Relaxed point defects in YMg3N3 (P63/mmc)

Each is one defect in a periodic cell, named by the atoms that it adds and removes. Nearby atoms may have rearranged, and its site needn't be the most stable one. Unless it was free, the lattice is the bulk crystal's, which may come from another functional.

One interstitial N atom (Mg54N55Y18, charge +3), loosely relaxed in r2SCAN:
127
Lattice="10.3904 0 0 5.1952 8.9983 0 0 0 17.6898" pbc="T T T"
Y 3.467 0.001 0.001
Y 6.927 0.002 0.001
Y 10.391 0.006 0
Y 6.934 5.999 0.003
Y 13.851 6 0.004
N 1.728 1.003 1.388
N 5.193 1.004 1.397
N 8.658 1.003 1.388
N 3.458 3.998 1.395
N 6.927 3.999 1.397
N 10.388 3.999 1.388
N 5.193 7.007 1.401
N 8.654 7.002 1.398
N 12.123 7.002 1.397
Mg 3.456 2.005 2.328
Mg 6.931 2.005 2.328
Mg 10.387 2.008 2.332
Mg 5.192 5.001 2.333
Mg 8.661 5 2.331
Mg 12.116 4.999 2.332
Mg 6.925 8.009 2.331
Mg 10.389 7.998 2.322
Mg 13.851 8.009 2.331
Mg 5.189 1.002 4.321
Mg 5.191 7.011 4.341
Mg 8.655 7.01 4.332
Mg 12.116 7.009 4.331
Mg 1.723 1.01 4.351
Mg 8.656 1.01 4.355
N 3.458 2.003 4.388
N 6.919 2.005 4.389
N 10.384 2.007 4.397
Mg 3.455 4.004 4.356
Mg 6.924 4.006 4.357
Mg 10.386 4.006 4.367
N 5.188 5.008 4.406
N 8.653 5.009 4.387
N 12.116 5.009 4.386
N 6.922 8.008 4.392
N 10.385 8.004 4.376
N 13.848 8.007 4.392
Mg 3.496 1.992 6.423
Mg 6.886 1.992 6.425
Mg 10.387 2.009 6.449
Mg 8.658 5.045 6.422
Mg 12.115 5.044 6.421
Mg 6.944 7.988 6.43
Mg 10.386 8.009 6.416
Mg 13.829 7.987 6.43
Mg 5.19 5.015 6.451
N 5.19 1.008 7.417
N 3.458 4.002 7.436
N 6.922 4.004 7.438
N 10.386 3.998 7.437
N 8.652 7.006 7.415
N 12.121 7.005 7.415
N 1.706 1.015 7.465
N 8.672 1.013 7.46
N 5.191 7.018 7.453
Y 1.826 3.07 8.727
Y 8.562 3.066 8.727
Y 10.389 6.033 8.779
Y 5.19 8.907 8.754
Y 8.68 8.996 8.787
Y 12.095 8.993 8.787
Y 5.194 3.004 8.864
Y 6.922 6.012 8.856
Y 13.854 6.014 8.859
N 3.456 1.992 10.237
N 6.938 1.993 10.234
N 10.381 2.25 10.229
N 8.667 5.004 10.227
N 12.116 5.003 10.226
N 6.949 7.996 10.233
N 13.834 7.996 10.226
N 5.197 5.006 10.258
N 10.393 8.005 10.26
N 10.395 1.371 11.051
Mg 5.198 1.023 11.218
Mg 3.441 3.984 11.24
Mg 6.954 3.984 11.238
Mg 5.197 7.032 11.243
Mg 8.67 6.986 11.226
Mg 12.122 6.983 11.221
Mg 2.123 0.77 11.338
Mg 8.275 0.767 11.33
Mg 10.396 4.348 11.283
N 1.787 0.975 13.309
N 5.202 1.001 13.278
N 8.62 0.975 13.301
Mg 10.398 1.974 13.298
N 3.475 4.016 13.294
N 6.93 4.015 13.293
N 10.398 3.988 13.267
Mg 5.202 5.005 13.273
N 5.202 6.998 13.295
N 8.676 6.997 13.278
N 12.122 6.997 13.276
Mg 10.398 8.002 13.275
Mg 3.503 2.043 13.437
Mg 6.9 2.042 13.434
Mg 8.651 4.996 13.395
Mg 12.143 4.997 13.398
Mg 6.929 7.948 13.443
Mg 13.865 7.948 13.44
Mg 10.395 3.984 15.345
Mg 1.726 1.006 15.379
Mg 5.2 0.964 15.36
Mg 8.675 1.008 15.377
Mg 3.492 4.035 15.361
Mg 6.91 4.034 15.36
Mg 5.2 6.966 15.366
Mg 8.699 7.006 15.356
Mg 12.093 7.007 15.356
N 3.47 2.004 16.227
N 6.93 2.004 16.226
N 10.395 1.999 16.249
N 8.666 5.004 16.243
N 12.125 5.005 16.243
N 6.934 7.998 16.232
N 13.856 7.999 16.231
N 5.2 5.008 16.299
N 10.396 7.999 16.285
Y 5.197 3.004 17.684
Y 8.661 3.007 17.68
Y 12.123 3.007 17.679
Y 10.392 5.993 17.686

One interstitial N atom (Mg54N55Y18, charge -1), loosely relaxed in r2SCAN:
127
Lattice="10.3904 0 0 5.1952 8.9983 0 0 0 17.6898" pbc="T T T"
Y 6.935 5.985 0.018
Y 10.383 5.958 0.001
Y 10.328 0.054 0.13
Y 8.691 2.902 0.134
N 8.249 0.759 1.088
N 1.853 1.032 1.424
N 5.146 0.981 1.377
N 3.493 4.002 1.409
N 6.944 3.955 1.438
N 10.487 4.062 1.424
N 12.098 6.946 1.383
N 5.178 7.007 1.426
N 8.648 6.978 1.428
N 9.182 1.249 1.991
Mg 6.849 1.92 2.322
Mg 5.193 4.984 2.341
Mg 10.406 7.994 2.335
Mg 13.775 7.961 2.322
Mg 3.526 1.972 2.359
Mg 8.717 4.975 2.376
Mg 12.144 5.042 2.358
Mg 6.943 8.039 2.376
Mg 10.78 2.209 2.483
Mg 8.824 1.076 4.167
Mg 6.948 3.967 4.341
N 3.524 1.997 4.437
N 6.982 1.96 4.384
Mg 3.489 3.995 4.403
N 5.222 4.996 4.406
N 8.67 4.987 4.44
N 12.167 5.026 4.435
Mg 5.191 7.006 4.355
Mg 8.665 6.984 4.395
N 6.937 7.986 4.44
N 10.393 7.982 4.416
N 13.862 8.038 4.388
Mg 1.811 0.979 4.543
Mg 5.241 0.98 4.468
N 10.542 2.07 4.519
Mg 10.429 4.053 4.542
Mg 12.144 7.022 4.454
Mg 7.018 1.977 6.444
Mg 13.888 8.063 6.443
Mg 3.51 2.017 6.498
Mg 10.413 1.996 6.518
Mg 5.234 5.002 6.465
Mg 8.637 4.998 6.498
Mg 12.177 5.01 6.495
Mg 6.93 7.957 6.499
Mg 10.389 7.978 6.48
N 1.762 0.988 7.44
N 5.224 0.989 7.412
N 3.491 3.999 7.436
N 6.947 3.989 7.446
N 10.411 4.007 7.437
N 5.21 6.997 7.443
N 8.667 6.987 7.448
N 12.142 7.005 7.418
N 8.691 1.002 7.48
Y 5.225 2.991 8.831
Y 3.487 6.004 8.832
Y 10.408 5.989 8.845
Y 8.674 8.995 8.844
Y 12.136 8.993 8.835
Y 1.761 3.001 8.854
Y 8.676 2.991 8.864
Y 6.94 5.991 8.877
Y 5.208 8.994 8.863
N 6.938 1.993 10.241
N 10.407 7.992 10.239
N 13.867 7.989 10.24
N 3.478 1.995 10.256
N 10.408 1.995 10.273
N 5.213 4.993 10.251
N 8.676 4.994 10.271
N 12.138 4.992 10.255
N 6.944 7.994 10.268
Mg 1.745 0.989 11.212
Mg 5.216 0.988 11.212
Mg 8.638 0.972 11.229
Mg 3.492 4.002 11.204
Mg 6.928 3.968 11.229
Mg 10.403 3.993 11.212
Mg 5.183 6.993 11.229
Mg 8.68 6.997 11.215
Mg 12.138 6.999 11.212
Mg 10.38 1.975 13.241
N 1.723 0.983 13.275
N 5.178 0.981 13.25
N 8.655 0.98 13.281
Mg 3.449 1.988 13.265
N 3.477 3.989 13.259
N 6.935 3.98 13.28
N 10.39 3.973 13.275
Mg 5.212 4.989 13.311
Mg 8.66 4.977 13.254
Mg 12.123 4.967 13.269
N 5.198 6.986 13.28
N 8.651 6.975 13.267
N 12.114 6.969 13.251
Mg 6.926 7.98 13.26
Mg 10.383 7.976 13.328
Mg 6.916 1.977 13.383
Mg 13.846 7.974 13.385
Mg 1.694 0.969 15.348
Mg 5.128 0.996 15.299
Mg 3.467 3.987 15.319
Mg 10.358 3.961 15.349
Mg 12.098 6.922 15.3
Mg 8.625 6.962 15.335
Mg 8.671 0.993 15.356
Mg 6.958 3.98 15.358
Mg 5.205 7.011 15.358
N 3.445 1.992 16.249
N 6.867 1.983 16.156
N 12.118 4.966 16.249
N 10.33 7.948 16.177
N 13.822 7.935 16.155
N 10.379 1.98 16.331
N 5.2 4.987 16.278
N 8.648 4.964 16.307
N 6.904 7.982 16.305
Y 12.031 8.934 17.513
Y 1.771 3.007 17.671
Y 5.214 2.972 17.658
Y 13.851 6.009 17.657
Y 8.628 8.984 17.686

One interstitial N atom (Mg54N55Y18, charge -3), loosely relaxed in r2SCAN:
127
Lattice="10.3904 0 0 5.1952 8.9983 0 0 0 17.6898" pbc="T T T"
Y 15.577 8.993 0.278
N 1.935 1.115 1.184
N 8.449 1.115 1.17
N 5.192 6.759 1.171
N 5.194 1.004 1.39
N 3.468 3.995 1.389
N 6.922 3.995 1.387
N 10.388 4.004 1.415
N 8.662 6.992 1.417
N 12.111 6.99 1.42
Mg 3.476 2.005 2.303
Mg 6.914 2.003 2.302
Mg 5.193 4.984 2.302
Mg 8.648 4.991 2.343
Mg 12.129 4.988 2.342
Mg 10.387 8.008 2.341
Mg 10.4 1.979 2.41
Mg 6.91 8.017 2.412
Mg 13.865 8.005 2.412
N 15.578 8.997 2.728
Mg 1.565 0.903 4.292
Mg 8.834 0.899 4.283
Mg 5.194 7.197 4.286
Mg 5.196 1.012 4.384
N 3.407 1.965 4.373
N 6.983 1.962 4.372
Mg 3.475 3.991 4.384
Mg 6.913 3.99 4.385
Mg 10.389 4.047 4.427
N 8.647 4.991 4.424
N 12.128 4.99 4.423
N 5.192 5.064 4.372
Mg 8.698 6.973 4.424
Mg 12.077 6.972 4.423
N 10.387 8.006 4.423
N 10.391 2.129 4.587
N 7.038 7.933 4.586
N 13.737 7.93 4.583
Mg 3.39 1.955 6.437
Mg 7.004 1.953 6.436
Mg 5.194 5.085 6.436
Mg 10.39 2.022 6.549
Mg 8.643 4.99 6.494
Mg 12.136 4.99 6.493
Mg 6.947 7.986 6.548
Mg 10.389 8.014 6.492
Mg 13.831 7.985 6.546
N 5.194 0.992 7.43
N 3.457 4 7.428
N 6.929 4 7.429
N 1.73 0.998 7.535
N 8.658 0.997 7.535
N 10.388 4.014 7.514
N 5.193 6.997 7.532
N 8.671 6.987 7.514
N 12.106 6.988 7.514
Y 5.195 3.001 8.781
Y 3.467 0.001 8.882
Y 6.924 0.001 8.882
Y 1.737 3.003 8.882
Y 8.656 3.002 8.881
Y 3.465 5.994 8.882
Y 6.927 5.996 8.882
Y 10.391 5.998 8.864
Y 5.197 8.996 8.892
N 3.474 2.005 10.255
N 6.921 2.007 10.254
N 10.392 2.004 10.3
N 5.198 4.991 10.256
N 8.651 4.995 10.298
N 12.134 4.995 10.299
N 6.932 7.997 10.302
N 10.392 8.01 10.299
N 13.854 7.998 10.3
Mg 1.747 1.009 11.248
Mg 5.198 1.038 11.231
Mg 8.646 1.008 11.249
Mg 3.497 3.981 11.231
Mg 6.899 3.983 11.232
Mg 10.392 3.999 11.227
Mg 5.196 6.984 11.25
Mg 8.66 6.999 11.229
Mg 12.126 7.001 11.228
N 1.729 0.999 13.294
N 5.199 1.006 13.265
N 8.668 0.999 13.295
Mg 10.393 2.005 13.312
N 3.47 4 13.265
N 6.93 4.001 13.266
N 10.395 4.004 13.264
Mg 8.66 5 13.289
Mg 12.129 4.999 13.284
N 5.2 7.008 13.296
N 8.665 7.001 13.265
N 12.125 7 13.265
Mg 6.933 7.997 13.314
Mg 10.394 8.004 13.284
Mg 13.854 7.998 13.319
Mg 3.46 1.997 13.392
Mg 6.936 1.998 13.395
Mg 5.199 5.007 13.392
Mg 5.196 0.983 15.321
Mg 3.451 4.009 15.321
Mg 6.944 4.01 15.323
Mg 10.392 4.009 15.324
Mg 8.668 6.996 15.325
Mg 12.115 6.994 15.324
Mg 1.68 0.97 15.376
Mg 8.712 0.972 15.378
Mg 5.198 7.057 15.38
N 3.481 2.01 16.159
N 6.908 2.011 16.157
N 10.393 2.031 16.245
N 5.196 4.976 16.159
N 8.675 5.008 16.205
N 12.108 5.006 16.209
N 6.956 7.985 16.245
N 10.39 7.982 16.208
N 13.829 7.984 16.239
Y 5.197 3 17.636
Y 3.458 0.011 17.658
Y 6.929 0.005 17.658
Y 1.74 2.986 17.657
Y 8.651 2.988 17.661
Y 3.471 5.998 17.66
Y 6.916 5.998 17.663
Y 10.389 5.999 17.674

One interstitial N atom (Mg54N55Y18, charge +2, atomic moments summing to 0.7 μB), loosely relaxed in r2SCAN:
127
Lattice="10.3904 0 0 5.1952 8.9983 0 0 0 17.6898" pbc="T T T"
Y 0.001 -0.001 0.006
Y 6.933 6.001 0.009
Y 13.851 6.002 0.007
Y 8.655 8.996 0.001
Y 12.128 8.997 0.001
N 1.729 0.999 1.4
N 5.195 0.997 1.4
N 8.659 0.999 1.4
N 3.461 3.999 1.398
N 6.928 3.998 1.401
N 10.389 3.997 1.396
N 5.193 6.999 1.411
N 8.658 6.998 1.401
N 12.121 6.999 1.4
Mg 3.458 2.005 2.333
Mg 6.929 2.005 2.334
Mg 10.39 2.009 2.345
Mg 5.194 4.996 2.342
Mg 8.662 4.998 2.342
Mg 12.118 4.997 2.34
Mg 6.927 8.006 2.342
Mg 10.389 7.993 2.331
Mg 13.851 8.006 2.342
Mg 5.191 1.003 4.34
Mg 1.726 1.014 4.379
Mg 8.657 1.014 4.379
N 3.462 2.006 4.393
N 6.92 2.006 4.394
N 10.386 2.011 4.406
Mg 3.459 4.007 4.384
Mg 6.924 4.007 4.382
Mg 10.387 4.01 4.403
N 5.192 5.012 4.41
N 8.653 5.012 4.397
N 12.12 5.013 4.395
Mg 5.191 7.014 4.36
Mg 8.652 7.013 4.365
Mg 12.12 7.014 4.366
N 6.921 8.012 4.404
N 10.385 8.005 4.386
N 13.851 8.012 4.404
Mg 3.493 1.993 6.436
Mg 6.894 1.992 6.437
Mg 8.652 5.046 6.438
Mg 12.122 5.049 6.436
Mg 10.385 8.013 6.432
Mg 10.389 2.003 6.463
Mg 5.194 5.03 6.458
Mg 6.925 8.006 6.456
Mg 13.848 8.006 6.454
N 1.725 1.018 7.443
N 5.192 1.007 7.417
N 8.658 1.016 7.444
N 3.473 4.013 7.411
N 6.911 4.013 7.417
N 10.388 4.018 7.406
N 8.654 7.012 7.409
N 12.117 7.013 7.407
N 5.191 7.03 7.459
Y 1.827 3.079 8.715
Y 8.565 3.075 8.719
Y 3.473 0.001 8.796
Y 5.192 3.016 8.848
Y 10.389 6.031 8.79
Y 5.193 8.963 8.809
Y 12.105 8.996 8.796
Y 6.921 6.022 8.858
Y 13.856 6.022 8.856
N 10.401 2.305 10.085
N 3.456 1.999 10.242
N 6.935 1.998 10.241
N 8.658 5.012 10.225
N 12.126 5.016 10.227
N 6.952 7.99 10.232
N 13.824 7.982 10.232
N 5.197 5.005 10.262
N 10.39 8.009 10.263
N 10.373 1.436 11.009
Mg 5.194 1.025 11.211
Mg 3.444 3.991 11.226
Mg 6.949 3.991 11.225
Mg 10.399 4.251 11.222
Mg 5.196 7.031 11.241
Mg 8.664 6.983 11.213
Mg 12.123 6.979 11.209
Mg 2.043 0.807 11.321
Mg 8.341 0.791 11.314
Mg 10.402 1.931 13.175
N 10.396 3.958 13.239
N 1.797 0.96 13.324
N 5.201 0.999 13.278
N 8.6 0.959 13.316
N 3.474 4.012 13.287
N 6.929 4.015 13.287
Mg 5.201 5.005 13.261
Mg 8.664 4.984 13.344
N 5.203 6.999 13.298
N 8.68 6.983 13.274
N 12.114 6.984 13.275
Mg 10.396 7.999 13.264
Mg 3.492 2.034 13.413
Mg 6.904 2.04 13.409
Mg 12.129 4.982 13.352
Mg 6.94 7.949 13.417
Mg 13.856 7.943 13.423
Mg 10.394 3.95 15.322
Mg 1.725 1.001 15.37
Mg 5.198 0.967 15.361
Mg 8.676 1.006 15.374
Mg 3.482 4.029 15.356
Mg 6.917 4.031 15.357
Mg 5.202 6.971 15.37
Mg 8.695 6.991 15.352
Mg 12.092 6.993 15.354
N 6.928 2.003 16.247
N 13.854 7.991 16.248
N 3.472 2.004 16.252
N 10.395 1.99 16.285
N 5.199 5.003 16.3
N 8.67 4.993 16.256
N 12.12 4.993 16.253
N 6.936 7.989 16.256
N 10.394 7.995 16.291
Y 1.733 3 17.685
Y 5.198 2.998 17.685
Y 8.66 3 17.686
Y 10.393 5.981 17.685

One interstitial N atom (Mg54N55Y18, charge -2, atomic moments summing to 0.7 μB), relaxed in r2SCAN:
127
Lattice="10.3904 0 0 5.1952 8.9983 0 0 0 17.6898" pbc="T T T"
Y 5.195 8.995 0.112
N 1.874 1.08 1.201
N 8.529 1.071 1.199
N 5.194 6.839 1.197
N 5.198 0.998 1.389
N 3.464 3.999 1.39
N 6.928 3.996 1.387
N 10.388 3.998 1.413
N 8.656 6.995 1.414
N 12.116 6.994 1.413
Mg 3.475 2.003 2.309
Mg 6.924 2 2.31
Mg 5.196 4.99 2.31
Mg 10.385 8.001 2.349
Mg 10.397 1.964 2.411
Mg 8.653 4.995 2.35
Mg 12.123 4.992 2.351
Mg 6.889 8.026 2.404
Mg 13.869 8.005 2.418
N 15.567 8.996 2.888
Mg 8.781 0.921 4.34
Mg 5.183 7.131 4.344
Mg 1.627 0.944 4.354
Mg 5.199 1.007 4.39
N 3.426 1.975 4.38
N 6.974 1.968 4.378
Mg 3.471 3.995 4.391
Mg 6.917 3.99 4.394
Mg 10.386 4.039 4.435
N 5.193 5.047 4.379
N 8.646 4.994 4.425
N 12.124 4.988 4.425
Mg 8.683 6.979 4.427
Mg 12.073 6.971 4.438
N 10.379 8.003 4.424
N 10.392 2.107 4.572
N 7.008 7.95 4.562
N 13.743 7.931 4.578
Mg 6.983 1.963 6.45
Mg 3.414 1.97 6.452
Mg 10.388 2.017 6.548
Mg 8.643 4.992 6.495
Mg 12.134 4.988 6.496
Mg 5.193 5.06 6.451
Mg 6.937 7.989 6.544
Mg 10.384 8.012 6.494
Mg 13.829 7.984 6.551
N 5.194 0.996 7.426
N 3.461 3.998 7.427
N 6.926 3.997 7.426
N 1.731 0.998 7.515
N 8.656 0.997 7.519
N 10.387 4.011 7.5
N 5.192 6.996 7.516
N 8.665 6.99 7.496
N 12.105 6.989 7.502
Y 5.197 2.999 8.8
Y 3.467 0.005 8.875
Y 6.921 0.004 8.877
Y 10.389 0 8.889
Y 1.738 3 8.876
Y 8.652 3 8.876
Y 3.464 5.993 8.877
Y 6.924 5.993 8.875
Y 10.391 5.999 8.86
N 3.473 2.006 10.26
N 6.921 2.006 10.262
N 10.393 2.008 10.29
N 5.197 4.991 10.261
N 8.653 4.996 10.29
N 12.131 4.995 10.291
N 6.935 7.997 10.289
N 10.391 8.009 10.291
N 13.851 7.997 10.291
Mg 1.744 1.006 11.234
Mg 5.196 1.027 11.226
Mg 8.651 1.006 11.235
Mg 3.487 3.986 11.226
Mg 6.909 3.989 11.226
Mg 10.392 4.001 11.224
Mg 5.197 6.988 11.234
Mg 8.661 6.999 11.224
Mg 12.123 6.999 11.224
N 1.735 1.001 13.281
N 5.201 1.005 13.266
N 8.666 1.002 13.282
Mg 6.933 2.001 13.35
Mg 10.394 2.003 13.293
N 3.471 4.001 13.266
N 6.933 4.002 13.266
N 10.397 4.003 13.267
Mg 8.663 5.001 13.276
Mg 12.129 5 13.274
N 5.201 7.003 13.281
N 8.665 7.002 13.267
N 12.127 7.001 13.266
Mg 6.933 7.999 13.294
Mg 10.395 8.003 13.273
Mg 13.857 7.999 13.295
Mg 3.465 2 13.352
Mg 5.2 5.003 13.35
Mg 1.71 0.986 15.349
Mg 5.199 0.988 15.321
Mg 3.455 4.007 15.321
Mg 6.942 4.007 15.322
Mg 10.395 4.006 15.323
Mg 8.668 6.998 15.323
Mg 12.121 6.997 15.322
Mg 8.685 0.988 15.351
Mg 5.199 7.026 15.351
N 3.483 2.01 16.193
N 6.912 2.01 16.197
N 10.394 2.009 16.244
N 5.199 4.979 16.194
N 8.674 5.006 16.227
N 12.114 5.006 16.228
N 6.939 7.995 16.243
N 10.394 7.987 16.229
N 13.85 7.995 16.242
Y 5.199 3.002 17.643
Y 3.457 0.004 17.664
Y 6.936 0 17.667
Y 1.735 2.99 17.664
Y 8.662 2.99 17.667
Y 3.47 6.003 17.667
Y 6.921 6.004 17.668
Y 10.39 5.997 17.678

One interstitial Y atom (Mg54N54Y19, charge +3), loosely relaxed in r2SCAN:
127
Lattice="10.3904 0 0 5.1952 8.9983 0 0 0 17.6898" pbc="T T T"
Y 10.356 5.979 0.023
N 1.584 0.915 1.268
N 5.18 1.027 1.434
N 8.641 0.962 1.357
N 3.478 3.969 1.43
N 6.866 3.964 1.418
N 10.37 3.963 1.406
N 5.153 7.001 1.356
N 8.617 6.999 1.407
N 12.102 6.986 1.395
Y 3.243 1.868 2.34
Mg 7.045 1.899 2.281
Mg 10.342 1.923 2.312
Mg 12.141 4.978 2.349
Mg 5.168 5.151 2.281
Mg 6.836 7.994 2.311
Mg 10.384 8.023 2.349
Mg 13.848 7.995 2.314
Mg 8.585 4.956 2.361
Mg 5.25 3.029 3.715
Mg 10.392 3.981 4.303
Mg 8.644 7.008 4.302
Mg 12.116 6.994 4.344
N 10.4 1.987 4.39
N 6.859 2.057 4.404
N 5.212 4.909 4.404
N 8.736 5.043 4.431
N 12.061 5.021 4.425
N 10.38 7.932 4.425
N 6.922 8.012 4.389
N 13.841 7.99 4.387
Mg 8.652 0.995 4.46
N 3.594 2.073 4.525
Mg 5.188 6.994 4.461
Mg 5.241 0.811 4.833
Mg 1.713 0.989 4.757
Mg 3.324 4.13 4.833
Mg 7.113 4.106 4.809
Mg 6.963 1.998 6.529
Mg 10.336 2.067 6.471
Mg 5.213 5.029 6.529
Mg 8.802 5.081 6.512
Mg 11.974 5.072 6.51
Mg 10.38 7.832 6.51
Mg 6.959 7.917 6.471
Mg 13.822 7.98 6.453
Mg 3.496 2.017 6.576
N 1.734 1 7.26
N 5.216 0.962 7.275
N 3.442 4.035 7.275
N 6.963 4.02 7.26
N 8.652 1.003 7.358
N 5.195 6.991 7.357
N 12.104 6.988 7.447
N 10.383 4.014 7.463
N 8.668 6.985 7.463
Y 5.2 3.001 8.845
Y 8.665 3.006 8.833
Y 12.105 3.009 8.812
Y 6.937 6.001 8.834
Y 13.838 6 8.812
Y 8.659 8.978 8.812
Y 12.115 8.985 8.812
Y 15.58 8.995 8.769
Y 10.387 5.997 8.929
N 3.47 2.004 10.153
N 6.909 2.009 10.179
N 10.392 1.993 10.169
N 5.193 4.979 10.178
N 8.643 4.991 10.245
N 12.129 4.987 10.224
N 6.922 8.004 10.169
N 10.383 8.011 10.224
N 13.855 8 10.173
Mg 1.71 0.988 11.157
Mg 5.181 0.995 11.167
Mg 8.663 0.98 11.163
Mg 3.452 3.99 11.167
Mg 6.908 3.989 11.171
Mg 10.395 3.961 11.181
Mg 5.18 7.012 11.163
Mg 8.627 7.023 11.181
Mg 12.14 7.01 11.189
Mg 8.636 4.986 13.148
N 1.71 0.988 13.203
N 5.175 0.994 13.217
N 8.637 0.99 13.213
Mg 3.441 1.987 13.231
Mg 6.905 1.99 13.209
N 3.448 3.986 13.217
N 6.907 3.989 13.218
N 10.37 3.991 13.218
Mg 5.175 4.986 13.209
Mg 12.105 4.985 13.211
N 5.175 6.986 13.214
N 8.64 6.986 13.218
N 12.102 6.988 13.231
Mg 10.369 7.991 13.21
Mg 10.367 1.99 13.251
Mg 6.906 7.984 13.252
Mg 13.833 7.987 13.265
Mg 1.701 0.983 15.25
Mg 5.18 1 15.27
Mg 8.611 1.003 15.267
Mg 3.455 3.987 15.27
Mg 6.912 3.991 15.27
Mg 10.325 4.028 15.259
Mg 8.651 6.928 15.258
Mg 5.173 6.957 15.267
Mg 12.069 6.968 15.28
N 3.428 1.979 16.233
N 10.352 1.999 16.206
N 6.907 7.967 16.206
N 13.805 7.972 16.226
N 6.901 1.985 16.254
N 5.168 4.985 16.255
N 8.629 4.982 16.274
N 12.088 4.98 16.254
N 10.356 7.979 16.254
Y 12.026 2.996 17.523
Y 8.608 8.916 17.521
Y 5.191 2.996 17.637
Y 8.632 2.991 17.638
Y 6.906 5.979 17.637
Y 13.809 5.99 17.62
Y 12.092 8.963 17.619
Y 15.53 8.965 17.586

One interstitial Mg atom (Mg55N54Y18, charge +2), loosely relaxed in r2SCAN:
127
Lattice="10.3904 0 0 5.1952 8.9983 0 0 0 17.6898" pbc="T T T"
Y 0.002 0 0.049
Y 5.198 2.997 0.047
N 5.193 0.984 1.43
N 3.453 4.001 1.43
N 6.934 4.002 1.433
N 10.387 4.038 1.373
N 8.691 6.976 1.375
N 12.086 6.977 1.374
N 1.685 0.972 1.478
N 8.705 0.97 1.482
N 5.192 7.05 1.485
Mg 10.388 2.208 2.302
Mg 8.686 5.015 2.343
Mg 12.091 5.015 2.341
Mg 7.104 7.892 2.301
Mg 13.672 7.892 2.299
Mg 10.389 7.961 2.343
Mg 3.422 1.974 2.38
Mg 6.966 1.973 2.378
Mg 5.193 5.039 2.378
Mg 10.386 0 3.491
Mg 5.193 0.989 4.353
N 10.387 1.887 4.379
N 3.519 2.029 4.45
N 6.864 2.031 4.449
Mg 3.453 4 4.355
Mg 6.933 4 4.353
N 5.193 4.923 4.45
N 8.656 4.997 4.411
N 12.117 4.998 4.41
N 10.387 7.992 4.412
N 13.945 8.049 4.377
N 6.828 8.051 4.378
Mg 10.388 3.984 4.497
Mg 8.644 7.004 4.497
Mg 12.133 7.004 4.497
Mg 1.871 1.079 4.723
Mg 8.512 1.081 4.723
Mg 5.194 6.827 4.705
Mg 10.389 1.998 6.512
Mg 3.569 2.06 6.52
Mg 6.817 2.061 6.519
Mg 5.194 4.876 6.521
Mg 8.632 4.984 6.475
Mg 12.145 4.984 6.474
Mg 6.921 7.994 6.511
Mg 10.388 8.025 6.476
Mg 13.857 7.994 6.51
N 1.746 1.007 7.304
N 8.64 1.008 7.304
N 5.194 6.977 7.313
N 10.389 3.985 7.363
N 8.645 7.003 7.366
N 12.132 7.002 7.364
N 5.194 1.01 7.468
N 3.469 3.993 7.465
N 6.918 3.992 7.466
Y 3.473 0.008 8.833
Y 6.919 0.004 8.833
Y 1.742 3.003 8.835
Y 8.65 3.003 8.835
Y 3.467 5.987 8.836
Y 6.922 5.984 8.837
Y 10.392 5.998 8.806
Y 5.193 3.003 8.929
Y 5.194 8.997 8.854
N 6.939 1.995 10.249
N 10.394 1.989 10.203
N 8.666 5.004 10.206
N 12.121 5.004 10.206
N 6.92 8.007 10.202
N 10.393 7.995 10.205
N 13.867 8.007 10.203
N 3.456 1.996 10.252
N 5.197 5.013 10.255
Mg 1.731 0.999 11.197
Mg 5.198 0.977 11.213
Mg 8.663 1 11.196
Mg 3.444 4.012 11.213
Mg 6.95 4.012 11.212
Mg 10.393 4.011 11.191
Mg 5.198 7.005 11.197
Mg 8.67 6.994 11.193
Mg 12.115 6.995 11.192
Mg 3.464 1.999 13.246
Mg 6.936 1.999 13.247
N 10.396 4.002 13.248
Mg 5.199 5.006 13.245
N 8.664 7.002 13.25
N 12.128 7.002 13.249
N 1.734 1.001 13.255
N 5.201 1.003 13.262
N 8.668 1.001 13.254
Mg 10.395 2.002 13.258
N 3.469 4.002 13.262
N 6.931 4.002 13.261
Mg 8.662 5.001 13.289
Mg 12.126 5.002 13.289
N 5.201 7.007 13.255
Mg 6.932 8.001 13.258
Mg 10.394 8 13.291
Mg 13.858 8.001 13.258
Mg 1.72 0.993 15.32
Mg 5.197 1.025 15.317
Mg 8.676 0.992 15.318
Mg 3.486 3.988 15.317
Mg 6.909 3.988 15.315
Mg 10.392 3.988 15.309
Mg 5.196 7.016 15.319
Mg 8.651 7.006 15.311
Mg 12.136 7.006 15.31
N 3.465 2 16.294
N 6.932 2 16.293
N 10.392 2.007 16.286
N 5.199 5.002 16.295
N 8.65 4.994 16.264
N 12.135 4.994 16.263
N 6.934 7.996 16.285
N 10.394 8.014 16.264
N 13.852 7.998 16.285
Y 10.39 5.999 17.648
Y 3.475 0.008 17.656
Y 6.915 0.01 17.654
Y 1.747 3.005 17.655
Y 8.643 3.005 17.652
Y 3.465 5.981 17.652
Y 6.925 5.983 17.653
